Relaxed surfaces of Cr5S8 (C2/m)

Miller indices refer to the conventional cell with roughly a = 11.2 Å, b = 6.9 Å, c = 8.1 Å, beta = 132.3°. A slab's termination, or an adsorbate's site, needn't be the most stable one. Unless it was free, the lattice is the bulk crystal's, which may come from another functional.

A (11-1) slab (10 Cr and 16 S atoms, net moment 16 μB), relaxed in r2SCAN:
26
Lattice="6.4739 0 0 -1.7087 6.6897 0 0 0 22.6372" pbc="T T F"
S -0.408 5.381 7.108
S 0.362 1.856 7.171
Cr 2.369 0.73 7.505
S 3.444 2.8 7.579
Cr 1.369 3.924 7.704
S 2.64 6.058 7.651
Cr 6.452 0.004 8.673
S 2.073 0.626 9.761
Cr 3.24 2.748 9.937
S 1.186 3.92 9.912
Cr 2.317 5.966 10.066
S 4.42 4.825 10.184
S 5.203 1.372 10.264
S 3.205 2.722 12.373
S 2.279 5.959 12.453
Cr 4.383 4.818 12.571
S 0.748 0.175 12.726
Cr 5.169 1.347 12.701
S -0.138 3.469 12.877
Cr 1.956 4.091 13.965
Cr 0.565 0.17 14.933
S 4.059 4.726 14.986
S 4.965 1.295 15.058
Cr -0.435 3.364 15.132
S 1.572 2.238 15.466
S 0.633 5.404 15.529

A (20-1) slab (20 Cr and 32 S atoms, net moment 31.9 μB), relaxed in r2SCAN:
52
Lattice="6.9044 0 0 0.0727 11.9166 0 0 0 25.2534" pbc="T T F"
Cr 0.022 0.047 7.524
S 0.121 2.032 8.487
S 5.284 5.012 8.467
S 0.099 7.945 8.47
S 3.619 7.965 8.476
S 1.868 11.033 8.464
S 3.507 2.065 8.56
S 5.332 10.977 8.581
S 1.836 5.029 8.738
Cr 1.846 8.909 9.713
Cr 5.23 3.066 9.783
Cr 6.883 6.04 9.829
Cr 3.692 6.059 9.828
Cr 3.487 0.179 9.946
Cr 5.326 8.802 9.882
Cr 1.874 3.022 9.955
Cr 0.131 0.075 10.111
S 1.85 7.053 11.137
S 3.553 9.951 11.095
S 0.036 4.006 11.198
S 3.618 4.025 11.219
S 0.178 9.913 11.188
S 1.83 1.055 11.29
S 5.252 1.093 11.25
S 5.297 7 11.268
Cr 1.894 8.975 12.588
Cr 5.294 3.062 12.666
S 1.891 5.038 13.985
S 3.57 8.012 14.034
S 1.937 10.945 14.003
S 5.358 10.982 13.963
S 0.107 2.125 14.065
S 5.338 4.984 14.116
S 0.248 8.032 14.055
S 3.636 2.087 14.159
Cr 0.081 0.046 15.142
Cr 5.315 9.016 15.299
Cr 3.702 11.858 15.308
Cr 1.863 3.235 15.371
Cr 0.305 5.998 15.424
Cr 3.497 5.979 15.426
Cr 5.343 3.129 15.541
Cr 1.958 8.972 15.47
S 5.352 7.009 16.515
S 1.857 1.061 16.672
S 3.682 9.973 16.693
S 5.32 1.005 16.789
S 0.185 4.092 16.783
S 3.57 4.072 16.778
S 1.905 7.025 16.786
S 0.163 10.006 16.766
Cr 0.189 0.074 17.73

A (42-3) slab (30 Cr and 48 S atoms, net moment 47.2 μB), relaxed in r2SCAN with the first 35 atoms held:
78
Lattice="6.9044 0 0 -0.2842 16.2888 0 0 0 27.0618" pbc="T T F"
S 1.507 8.326 11.25
S 1.646 0.342 11.292
Cr 3.476 1.97 11.433
Cr 3.291 9.903 11.429
Cr 1.602 5.943 11.524
Cr 6.818 1.983 11.619
Cr 6.632 9.916 11.614
S 1.698 3.559 11.798
S 1.559 11.544 11.756
S 5.121 3.55 11.894
S 4.932 11.606 11.887
S 6.779 6.222 13.168
S 6.59 14.278 13.161
S 3.248 6.284 13.299
S 3.109 14.269 13.257
Cr 5.079 7.913 13.44
Cr 4.893 15.845 13.436
Cr 3.204 11.885 13.531
Cr 1.516 7.926 13.625
Cr 1.33 15.858 13.621
S 3.445 1.198 13.763
S 3.3 9.502 13.805
S 6.818 1.26 13.894
S 6.723 9.493 13.901
S 1.572 3.932 15.168
S 1.477 12.165 15.175
S 4.995 3.923 15.264
S 4.85 12.227 15.306
Cr 6.779 5.499 15.443
Cr -0.224 13.855 15.447
Cr 5.091 1.539 15.538
Cr 3.217 5.512 15.628
Cr 3.118 13.868 15.632
S 5.047 7.141 15.77
S 4.902 15.445 15.812
S 4.92 12.832 7.174
S 1.563 12.903 7.155
Cr -0.172 14.395 7.591
Cr 5.014 10.653 7.728
S 5.034 15.987 7.721
Cr 3.179 14.509 7.775
S 1.417 16.058 7.814
S 3.454 2.499 9.116
S 3.226 10.605 9.087
S 6.826 2.451 9.208
S 6.706 10.641 9.209
Cr 0.001 0.07 9.494
Cr 1.557 12.339 9.491
Cr 1.726 3.993 9.569
S 0.012 5.574 9.681
Cr 4.92 12.394 9.667
Cr 5.064 4.098 9.761
S 3.304 5.676 9.794
S -0.204 13.922 9.837
S 3.211 13.914 9.948
S 5.18 0.301 11.154
S 4.994 8.333 11.157
S 1.51 7.193 15.903
S 1.409 15.435 15.918
S 3.185 9.891 17.054
S 6.634 9.88 17.152
S 3.388 1.821 17.265
Cr 1.625 3.391 17.303
S 6.678 1.92 17.378
Cr 4.968 3.496 17.491
Cr 6.669 7.44 17.537
Cr 1.523 11.546 17.526
Cr 4.823 11.555 17.598
S 6.629 13.064 17.711
S 3.235 4.995 17.945
S 6.763 5.055 17.852
S 3.156 13.18 17.902
S 4.996 7.808 19.242
Cr 3.177 9.346 19.164
S 1.351 7.839 19.343
Cr 6.627 9.495 19.324
S 1.498 10.929 19.821
S 4.846 10.896 19.879

A (31-2) slab (20 Cr and 32 S atoms, net moment 31.1 μB), relaxed in r2SCAN with the first 18 atoms held:
52
Lattice="6.9044 0 0 -1.8864 10.5389 0 0 0 26.5953" pbc="T T F"
Cr -0.272 9.335 11.087
S 3.445 0.367 11.536
S 6.818 0.403 11.677
S -0.126 5.413 11.909
S 3.248 5.449 12.05
Cr 5.079 7.021 12.498
Cr 1.516 6.998 12.683
S 3.3 8.511 13.159
Cr 5.091 0.365 13.344
S -0.181 8.484 13.251
S 1.572 2.784 13.436
S 4.995 2.757 13.529
Cr -0.125 4.27 14.005
Cr 3.217 4.248 14.189
S 5.047 5.819 14.638
S 1.516 5.855 14.779
S 3.363 0.326 15.011
S 6.737 0.362 15.152
S -0.113 2.48 7.271
S 3.44 2.55 7.264
Cr -0.007 0.234 7.411
Cr 1.704 3.928 7.981
Cr 5.054 4.004 8.186
S 0.003 5.463 8.416
S 3.29 5.519 8.514
S 3.223 10.475 8.741
S -0.198 10.49 8.867
Cr 3.442 1.558 9.456
Cr -0.105 1.579 9.642
S 1.68 3.041 10.099
S 5.094 3.021 10.209
Cr 1.598 5.48 10.238
S 4.991 7.867 10.335
S 1.507 7.853 10.413
Cr 3.293 9.345 10.918
Cr 1.667 1.944 15.629
Cr 5.012 1.895 15.825
S -0.122 3.433 16.273
S 3.303 3.398 16.374
Cr -0.226 5.818 16.427
S 3.191 8.284 16.41
S -0.267 8.261 16.536
Cr 1.524 9.808 17.213
Cr 4.83 9.806 17.277
S 1.614 0.73 17.685
S 5.047 0.797 17.905
S 5 5.832 18.185
S 1.378 5.838 18.269
Cr 3.188 7.356 18.37
Cr -0.267 7.454 18.605
S 1.512 8.773 19.346
S 4.848 8.737 19.389
